Relaxed surfaces of TlPdAu6 (I4/mmm)

Miller indices refer to the conventional cell with roughly a = 4.0 Å, c = 17.6 Å. A slab's termination, or an adsorbate's site, needn't be the most stable one. Unless it was free, the lattice is the bulk crystal's, which may come from another functional.

A (001) slab (6 Au, 1 Pd and 1 Tl atoms), relaxed in r2SCAN with the first 4 atoms held:
8
Lattice="4.0403 0 0 0 4.0403 0 0 0 20.9541" pbc="T T F"
Au 2.02 0 5.989
Au 0 2.02 5.989
Au 2.02 2.02 8.036
Au 0 0 8.172
Au 2.02 0 10.251
Au 0 2.02 10.251
Pd 0 0 12.233
Tl 2.02 2.02 12.763

A (001) slab (6 Au, 1 Pd and 1 Tl atoms), relaxed in r2SCAN with the first 4 atoms held:
8
Lattice="4.0403 0 0 0 4.0403 0 0 0 20.9541" pbc="T T F"
Tl 2.02 2.02 5.692
Pd 0 0 6.213
Au 2.02 0 8.195
Au 0 2.02 8.195
Au 0 0 10.319
Au 2.02 2.02 10.355
Au 2.02 0 12.443
Au 0 2.02 12.443

A (001) slab with H added as an adsorbate (24 Au, 1 H, 4 Pd and 4 Tl atoms), relaxed in r2SCAN with the first 16 atoms held:
33
Lattice="8.0806 0 0 0 8.0806 0 0 0 20.9541" pbc="T T F"
Au 2.02 0 5.989
Au 6.06 0 5.989
Au 0 2.02 5.989
Au 4.04 2.02 5.989
Au 2.02 4.04 5.989
Au 6.06 4.04 5.989
Au 0 6.06 5.989
Au 4.04 6.06 5.989
Au 2.02 2.02 8.036
Au 6.06 2.02 8.036
Au 2.02 6.06 8.036
Au 6.06 6.06 8.036
Au 0 0 8.172
Au 4.04 0 8.172
Au 0 4.04 8.172
Au 4.04 4.04 8.172
Au 2.004 0 10.247
Au 6.077 0 10.247
Au 0 2.004 10.247
Au 4.04 2.016 10.245
Au 2.016 4.04 10.245
Au 6.065 4.04 10.245
Au 0 6.077 10.247
Au 4.04 6.065 10.245
Pd 4.04 0 12.187
Pd 0 4.04 12.187
Pd 4.04 4.04 12.203
Pd 0 0 12.335
Tl 2.013 2.013 12.846
Tl 6.068 2.013 12.846
Tl 2.013 6.068 12.846
Tl 6.068 6.068 12.846
H 0 0 13.93

A (001) slab with H added as an adsorbate (24 Au, 1 H, 4 Pd and 4 Tl atoms), relaxed in r2SCAN with the first 16 atoms held:
33
Lattice="8.0806 0 0 0 8.0806 0 0 0 20.9541" pbc="T T F"
Tl 2.02 2.02 5.692
Tl 6.06 2.02 5.692
Tl 2.02 6.06 5.692
Tl 6.06 6.06 5.692
Pd 0 0 6.213
Pd 4.04 0 6.213
Pd 0 4.04 6.213
Pd 4.04 4.04 6.213
Au 2.02 0 8.195
Au 6.06 0 8.195
Au 0 2.02 8.195
Au 4.04 2.02 8.195
Au 2.02 4.04 8.195
Au 6.06 4.04 8.195
Au 0 6.06 8.195
Au 4.04 6.06 8.195
Au 4.04 0.001 10.3
Au 2.009 2.032 10.342
Au 4.044 4.064 10.317
Au 8.069 4.052 10.304
Au 8.057 8.077 10.317
Au 6.054 2.056 10.369
Au 1.984 6.067 10.369
Au 6.057 6.063 10.364
Au 2.005 0.026 12.431
Au 6.027 0.043 12.44
Au 4.015 2.035 12.431
Au 8.077 2.025 12.437
Au 2.016 4.044 12.437
Au 3.998 6.094 12.44
Au 5.994 4.022 12.542
Au 0.018 6.127 12.542
H 6.987 5.134 13.468

A (001) slab with O added as an adsorbate (24 Au, 1 O, 4 Pd and 4 Tl atoms), relaxed in r2SCAN with the first 16 atoms held:
33
Lattice="8.0806 0 0 0 8.0806 0 0 0 20.9541" pbc="T T F"
Au 2.02 0 5.989
Au 6.06 0 5.989
Au 0 2.02 5.989
Au 4.04 2.02 5.989
Au 2.02 4.04 5.989
Au 6.06 4.04 5.989
Au 0 6.06 5.989
Au 4.04 6.06 5.989
Au 2.02 2.02 8.036
Au 6.06 2.02 8.036
Au 2.02 6.06 8.036
Au 6.06 6.06 8.036
Au 0 0 8.172
Au 4.04 0 8.172
Au 0 4.04 8.172
Au 4.04 4.04 8.172
Au 2.01 0 10.221
Au 6.063 4.04 10.174
Au 6.045 0 10.271
Au 0.019 2.018 10.256
Au 3.995 2.012 10.263
Au 2.021 4.04 10.292
Au 0.019 6.062 10.256
Au 3.995 6.068 10.263
Pd 0.05 0 12.224
Pd 3.935 0 12.232
Pd 4.285 4.04 12.174
Pd 7.917 4.04 12.193
Tl 6.025 1.93 12.802
Tl 6.025 6.151 12.802
Tl 1.882 2.028 13.061
Tl 1.882 6.052 13.061
O 2.733 4.04 13.562

A (001) slab with O added as an adsorbate (24 Au, 1 O, 4 Pd and 4 Tl atoms), relaxed in r2SCAN with the first 16 atoms held:
33
Lattice="8.0806 0 0 0 8.0806 0 0 0 20.9541" pbc="T T F"
Au 2.02 0 5.989
Au 6.06 0 5.989
Au 0 2.02 5.989
Au 4.04 2.02 5.989
Au 2.02 4.04 5.989
Au 6.06 4.04 5.989
Au 0 6.06 5.989
Au 4.04 6.06 5.989
Au 2.02 2.02 8.036
Au 6.06 2.02 8.036
Au 2.02 6.06 8.036
Au 6.06 6.06 8.036
Au 0 0 8.172
Au 4.04 0 8.172
Au 0 4.04 8.172
Au 4.04 4.04 8.172
Au 0 2.022 10.173
Au 4.04 6.064 10.202
Au 2.038 0.05 10.254
Au 6.043 0.05 10.254
Au 4.04 2.024 10.312
Au 2.038 3.996 10.254
Au 6.043 3.996 10.254
Au 0 6.062 10.271
Pd 0 4.071 12.159
Pd 4.04 4.143 12.222
Pd 4.04 7.991 12.222
Pd 0 8.054 12.157
Tl 1.99 6.066 12.768
Tl 6.091 6.066 12.768
O 0 2.019 13.041
Tl 2.274 2.028 13.2
Tl 5.806 2.028 13.2

A (001) slab (24 Au, 4 Pd and 4 Tl atoms), relaxed in r2SCAN with the first 16 atoms held:
32
Lattice="8.0806 0 0 0 8.0806 0 0 0 20.9541" pbc="T T F"
Au 2.02 0 5.989
Au 6.06 0 5.989
Au 0 2.02 5.989
Au 4.04 2.02 5.989
Au 2.02 4.04 5.989
Au 6.06 4.04 5.989
Au 0 6.06 5.989
Au 4.04 6.06 5.989
Au 2.02 2.02 8.036
Au 6.06 2.02 8.036
Au 2.02 6.06 8.036
Au 6.06 6.06 8.036
Au 0 0 8.172
Au 4.04 0 8.172
Au 0 4.04 8.172
Au 4.04 4.04 8.172
Au 2.02 0 10.258
Au 6.06 0 10.258
Au 0 2.02 10.257
Au 4.04 2.02 10.261
Au 2.02 4.04 10.258
Au 6.06 4.04 10.258
Au 0 6.06 10.257
Au 4.04 6.06 10.256
Pd 0 4.042 12.23
Pd 4.04 4.043 12.233
Pd 0 8.079 12.23
Pd 4.04 8.078 12.233
Tl 2.018 2.02 12.839
Tl 6.063 2.02 12.839
Tl 2.017 6.06 12.84
Tl 6.063 6.06 12.84
